Relaxed structures from a DFT study of these cases:
- an O vacancy with added N near the interface of amorphous HfO2 on amorphous In3GaZn2O8
- an O vacancy near the interface of amorphous HfO2 on amorphous In3GaZn2O8

They can include metastable forms and reference structures, such as a clean host or a free molecule. Learned potentials proposed many of the starting structures, and made any amorphous part.

A periodic cell (Ga10Hf40In30O160Zn20), relaxed in r2SCAN:
260
Lattice="11 0 0 0 11 0 0 0 26.6804" pbc="T T T"
O 4.322 5.721 0.326
In 1.729 9.244 0.273
O 5.042 0.001 0.507
Ga 0.826 4.085 0.712
O 3.482 8.247 0.725
In 9.614 1.829 0.922
O 10.486 5.372 0.87
Zn 5 1.869 1.083
O 0.437 7.729 1.092
O 6.961 5.314 1.421
Zn 6.905 7.413 1.434
O 7.4 9.624 1.466
O 8.865 7.332 1.573
O 0.543 2.619 1.847
In 9.627 9.371 1.791
O 0.706 10.157 1.91
In 1.81 0.938 2.037
O 1.927 5.008 2.015
In 4.848 9.503 1.964
In 3.666 6.49 2.115
Zn 7.212 0.417 2.208
In 8.855 5.26 2.29
O 9.23 0.383 2.433
O 3.523 2.14 2.45
Ga 0.747 6.447 2.402
O 6.38 2.264 2.474
Zn 5.899 4.116 2.457
O 9.095 3.193 2.71
O 5.383 7.602 2.772
O 3.121 10.391 2.957
Zn 2.991 3.79 3.322
O 2.126 7.302 3.325
O 4.567 5.001 3.496
O 5.787 10.719 3.524
O 10.543 5.814 3.644
Zn 4.234 0.849 3.814
In 1.592 9.216 3.807
Zn 7.719 2.404 3.903
In 10.928 3.476 3.89
O 10.309 9.047 3.899
O 0.671 1.316 4.093
O 7.926 5.59 4.225
In 9.985 0.113 4.466
In 5.777 6.56 4.674
In 9.275 7.337 4.663
O 8.043 0.685 4.882
O 1.847 3.728 4.929
O 7.314 8.039 4.879
In 6.718 9.916 5.241
O 3.433 1.195 5.529
O 7.096 3.078 5.633
O 9.855 3.649 5.682
Ga 8.131 4.624 5.836
O 3.893 6.853 5.8
O 1.952 9.172 5.89
In 1.484 1.662 5.996
In 2.635 5.225 6.239
O 6.345 5.441 6.349
O 4.848 9.602 6.326
O 10.786 0.178 6.463
O 9.957 7.918 6.546
Ga 3.448 8.398 6.689
Ga 4.387 0.319 6.792
Zn 5.52 3.561 6.818
In 7.711 1.431 6.883
Zn 0.305 9.259 6.885
O 7.593 10.343 7.113
O 5.631 1.541 7.32
O 3.823 4.125 7.502
O 8.794 5.3 7.496
O 1.042 5.527 7.507
In 10.599 3.989 7.704
Ga 9.195 7.056 7.929
O 0.965 2.232 7.967
O 9.081 2.315 8.149
Zn 6.524 5.993 8.129
O 3.388 0.081 8.345
In 10.385 0.615 8.549
O 3.026 8.059 8.527
O 6.342 3.903 8.79
O 7.602 7.579 8.751
O 0.47 9.76 8.809
Zn 1.448 6.691 9.013
In 7.151 9.732 8.993
O 4.553 10.609 9.221
Zn 5.478 1.481 9.345
O 10.412 7.021 9.327
Zn 2.099 2.052 9.502
In 4.333 4.438 9.535
O 7.201 0.857 9.692
In 8.082 3.444 9.75
O 5.454 6.271 9.742
In 2.361 9.742 9.744
O 10.108 4.256 9.829
O 9.098 10.011 9.796
O 3.99 2.447 9.944
O 2.742 5.746 10.252
Ga 10.455 8.794 10.304
O 10.446 1.234 10.535
In 3.987 7.416 10.594
O 6.141 9.036 10.749
O 2.236 0.511 10.806
Ga 9.823 5.93 10.814
O 1.237 8.057 10.752
In 7.056 7.112 10.993
O 1.664 3.047 11.226
O 8.04 5.279 11.164
In 8.549 0.576 11.261
O 9.115 7.703 11.388
O 3.477 9.15 11.613
O 8.459 2.691 11.725
In 10.618 3.067 11.653
Ga 5.073 10.112 11.807
Zn 0.716 0.411 11.948
In 3.558 1.971 11.99
O 4.065 4.101 12.108
In 2.082 4.896 12.1
O 5.388 0.884 12.245
O 10.902 5.289 12.194
O 10.794 9.715 12.16
O 5.339 6.846 12.442
In 1.359 8.352 12.844
Zn 8.117 4.239 12.914
O 7.873 10.564 12.923
O 10.768 1.55 13.211
Ga 5.03 5.175 13.2
In 9.142 8.819 13.201
O 2.264 6.51 13.468
O 2.603 1 13.596
O 6.436 4.161 13.749
O 5.18 9.825 13.714
O 1.247 3.917 13.949
O 7.689 7.649 14.035
O 10.688 7.561 13.963
Zn 5.833 7.976 14.024
Hf 6.37 0.421 14.244
O 9.3 4.592 14.395
Hf 0.089 5.641 14.41
Zn 3.349 10.393 14.419
Hf 1.211 2.074 14.715
O 2.264 8.78 14.737
Zn 9.845 0.735 14.809
O 4.367 5.347 14.953
O 5.214 1.953 15.056
O 8.104 0.412 15.347
Hf 3.118 6.963 15.407
O 0.525 10.938 15.391
Zn 8.327 6.729 15.558
O 10.479 2.421 15.745
Hf 5.851 3.924 15.724
O 4.882 7.986 15.697
O 1.534 5.828 15.974
O 2.496 2.438 16.233
O 5.869 10.786 16.172
O 7.52 2.799 16.31
O 10.031 5.977 16.264
O 3.124 10.766 16.344
Hf 9.278 3.894 16.42
O 6.984 5.459 16.36
Hf 1.377 9.735 16.701
Hf 4.358 1.267 16.848
O 7.646 7.963 17.026
Hf 5.811 8.947 17.216
Hf 7.795 0.93 17.307
O 4.736 3.425 17.319
O 2.511 7.848 17.328
O 10.808 8.31 17.385
O 0.11 4.121 17.632
O 9.488 10.698 17.634
Hf 0.64 6.441 17.726
Hf 1.984 3.338 17.929
O 8.613 4.647 18.202
O 5.958 1.294 18.304
O 9.204 2.072 18.277
Hf 7.08 6.031 18.34
Hf 9.037 8.824 18.328
O 5.314 7.397 18.429
O 4.504 9.907 18.536
O 7.233 10.047 18.513
O 1.29 10.674 18.488
O 3.368 1.926 18.673
O 2.187 5.176 18.759
O 0.883 2.127 19.121
Hf 10.472 0.564 19.243
Hf 5.248 3.026 19.441
Hf 10.022 3.675 19.449
O 5.98 4.846 19.356
Hf 3.596 8.154 19.372
O 10.662 5.872 19.523
O 8.347 7.199 19.476
O 1.466 7.709 19.734
O 10.002 9.502 19.99
Hf 5.908 10.714 20.044
Hf 2.504 0.678 20.076
O 6.823 2.449 20.505
O 4.517 1.042 20.716
O 9.819 1.937 20.717
O 8.688 4.511 20.724
Hf 1.515 5.774 20.669
O 3.615 6.6 20.668
O 2.72 9.703 20.719
O 5.1 9.054 20.921
O 0.642 0.18 21.004
O 0.474 3.989 21.036
O 4.279 3.698 21.128
Hf 9.282 6.351 21.152
Hf 0.702 9.077 21.192
O 7.351 10.678 21.378
O 2.297 1.928 21.699
O 0.093 6.979 21.889
Hf 7.484 3.484 22.006
Hf 0.317 2.135 22.088
O 8.016 7.617 22.083
Hf 4.396 5.495 22.214
O 6.403 5.199 22.386
O 2.257 5.633 22.545
Hf 4.144 2.148 22.645
Hf 3.911 9.129 22.592
Hf 8.21 9.531 22.658
O 1.963 8.562 22.808
O 10.223 9.399 22.785
O 4.183 0.03 23.105
O 8.844 5.363 23.072
O 6.18 2.351 23.247
O 8.89 2.606 23.276
O 4.812 7.362 23.274
O 4.032 4.049 23.61
O 0.603 0.667 23.719
O 0.439 3.248 23.798
Hf 7.245 6.588 23.807
Hf 1.348 6.872 23.834
O 8.615 10.917 24.246
O 7.276 8.648 24.253
O 3.211 1.837 24.547
Hf 9.721 4.193 24.534
Hf 7.511 1.692 24.68
Hf 10.507 10.24 24.691
O 6.125 0.171 24.911
O 10.924 5.901 24.883
O 3.744 9.189 24.85
O 5.745 5.774 24.998
O 2.798 6.299 25.046
O 0.585 8.495 25.231
Hf 4.114 0.114 25.259
Hf 1.173 1.881 25.27
O 8.032 3.501 25.486
O 8.398 6.26 25.482
Hf 3.862 4.301 25.582
Hf 4.48 7.37 25.598
Hf 7.279 9.873 26.064
O 10.833 0.553 26.193
O 10.589 3.107 26.155
O 9.287 9.136 26.206
O 5.281 3.119 26.336
O 2.159 3.519 26.257
Zn 6.748 4.669 26.307
Hf 10.033 7.104 26.336
O 2.37 0.308 26.491
O 6.051 8.264 26.53
O 7.909 0.945 26.634
